Relaxed crystal structures

Pd2PtB (Pnma), relaxed in r2SCAN:
{"group": "Pnma", "cell": {"a": 5.447, "b": 7.669, "c": 4.925}, "sites": [["Pt", "4c", 0.0382, 0.25, 0.1537], ["Pd", "8d", 0.1822, 0.0732, 0.6731], ["B", "4c", 0.3862, 0.25, 0.9501]]}

Pd2PtSi (Pnma), relaxed in r2SCAN:
{"group": "Pnma", "cell": {"a": 5.667, "b": 7.628, "c": 5.405}, "sites": [["Pt", "4c", 0.0039, 0.25, 0.0891], ["Pd", "8d", 0.1813, 0.0507, 0.684], ["Si", "4c", 0.4053, 0.25, 0.9869]]}

Pd2PtGe (Pnma), relaxed in r2SCAN:
{"group": "Pnma", "cell": {"a": 5.638, "b": 7.85, "c": 5.482}, "sites": [["Pt", "4c", 1.0048, 0.25, 0.059], ["Pd", "8d", 0.1938, 0.0353, 0.6934], ["Ge", "4c", 0.4359, 0.25, 0.9983]]}

Pd2PtAs (Pnma), relaxed in r2SCAN:
{"group": "Pnma", "cell": {"a": 5.931, "b": 7.642, "c": 5.57}, "sites": [["Pt", "4c", 0.0077, 0.25, 0.0953], ["Pd", "8d", 0.1884, 0.0548, 0.6817], ["As", "4c", 0.4017, 0.25, 0.9888]]}

Pd2AuGe (Pnma), relaxed in r2SCAN:
{"group": "Pnma", "cell": {"a": 6.296, "b": 7.465, "c": 5.496}, "sites": [["Au", "4c", 0.9989, 0.25, 0.0742], ["Pd", "8d", 0.1786, 0.0474, 0.6763], ["Ge", "4c", 0.3991, 0.25, 0.9686]]}

Pd2CuB (Pnma), relaxed in r2SCAN:
{"group": "Pnma", "cell": {"a": 5.441, "b": 7.053, "c": 4.973}, "sites": [["Cu", "4c", 0.0347, 0.25, 0.1431], ["Pd", "8d", 0.1701, 0.0597, 0.6875], ["B", "4c", 0.3874, 0.25, 0.9576]]}

NiPd2B (Pnma), relaxed in r2SCAN:
{"group": "Pnma", "cell": {"a": 5.334, "b": 7.209, "c": 4.829}, "sites": [["Ni", "4c", 0.0353, 0.25, 0.1508], ["Pd", "8d", 0.1782, 0.0658, 0.6795], ["B", "4c", 0.3804, 0.25, 0.9719]]}

Pd2AuGa (P4/mbm), relaxed in r2SCAN:
{"group": "P4/mbm", "cell": {"a": 5.625, "c": 3.904}, "sites": [["Pd", "4g", 0.2011, 0.7011, 0], ["Au", "2b", 0, 0, 0.5], ["Ga", "2c", 0, 0.5, 0.5]]}

IrPd2B (Pnma), relaxed in r2SCAN:
{"group": "Pnma", "cell": {"a": 5.391, "b": 7.549, "c": 4.957}, "sites": [["Ir", "4c", 0.0326, 0.25, 0.1454], ["Pd", "8d", 0.1935, 0.0713, 0.6657], ["B", "4c", 0.3878, 0.25, 0.9668]]}

Pd2PtB (C2221), relaxed in r2SCAN:
{"group": "C222_1", "cell": {"a": 5.091, "b": 8.657, "c": 4.869}, "sites": [["Pt", "4a", 0.306, 0, 0], ["Pd", "8c", 0.8319, 0.1627, 0.0107], ["B", "4b", 0, 0.344, 0.25]]}

Pd2PtB (C2/c), relaxed in r2SCAN:
{"group": "C2/c", "cell": {"a": 8.688, "b": 5.071, "c": 5.714, "beta": 122.03}, "sites": [["Pt", "4e", 0, 0.931, 0.25], ["Pd", "8f", 0.1604, 0.5921, 0.7486], ["B", "4c", 0.25, 0.25, 0]]}

Pd3B (R-3c), relaxed in r2SCAN:
{"group": "R-3c", "cell": {"a": 5.023, "c": 14.516}, "sites": [["Pd", "18e", 0.3215, 0, 0.25], ["B", "6b", 0, 0, 0]]}

Pd2PtB (Pnma), relaxed in r2SCAN:
{"group": "Pnma", "cell": {"a": 5.625, "b": 7.654, "c": 5.092}, "sites": [["Pt", "4c", 0.0477, 0.25, 0.1663], ["Pd", "8d", 0.1752, 0.076, 0.6535], ["B", "4a", 0, 0, 0]]}
